Monoclinic In2HfSe3 from first principles

The starting structure is a guess, made by putting other elements into another crystal's structure, and relaxing or resizing it with learned potentials.

Method
The geometry is from rVV10 (our DFT code, 420 eV cutoff) under symmetry constraints. Single-point runs followed with the hybrid HSE06 (VASP), the hybrid HISS+SOC (our DFT code) and r2SCAN+rVV10 (VASP).

Computing times, on virtual CPUs of a shared AMD EPYC server
Method | k-points | One run
rVV10 (our DFT code) | 3×6×3 | 91 s on 1 CPU
r2SCAN+rVV10 (VASP) | 3×6×3 | not given
HSE06 (VASP) | 2×4×1 | not given
HISS+SOC (our DFT code) | 2×4×2 | 7.6 min on 8 CPUs
One run is the wall time to compute the 12-atom cell from scratch, at fixed geometry with those k-points, plus any analysis of its bands, orbitals and charges, which differs between methods. Semilocal runs correct the energies, forces and stresses of HISS+SOC (our DFT code) for a coarse k-mesh, and a single run's time leaves them out.

HISS is a doubly range-separated hybrid on PBE, with exact exchange only at middle range. The geometry comes from the rVV10 functional, which tends to make lattice constants too large, by up to about 3%.

Structure
The crystal is monoclinic, P21/m (No. 11), with a = 8.194 Å, b = 3.915 Å, c = 10.697 Å, β = 97.4°. Its sites are Se 2e (0.871, 1/4, 0.3122), 2e (0.451, 3/4, 0.2912), 2e (0.696, 3/4, 0.0134); In 2e (0.061, 3/4, 0.1635), 2e (0.252, 1/4, 0.5031); Hf 2e (0.588, 1/4, 0.1641). Hf has 6 Se at 2.63 to 2.81 Å; In has 6 Se at 3.04 to 3.55 Å.

Properties
Band gap (eV): rVV10 gives 0.14, HSE06 gives 0.62, HISS+SOC gives 0.67, r2SCAN+rVV10 gives 0.34
Formation energy (eV/atom): rVV10 gives −0.808
Volume per atom (Å³): rVV10 gives 28.36
Bulk modulus (GPa): rVV10 gives 30
Harmonic-mean electron mass (m_e): HISS+SOC gives 0.430, r2SCAN+rVV10 gives 0.538
Harmonic-mean hole mass (m_e): HISS+SOC gives 0.24, r2SCAN+rVV10 gives 0.26
Shear modulus (GPa): rVV10 gives 14
Highest TO phonon at Γ (cm⁻¹): rVV10 gives 184

Stability
At 0 K, rVV10 finds no imaginary vibration at the zone centre.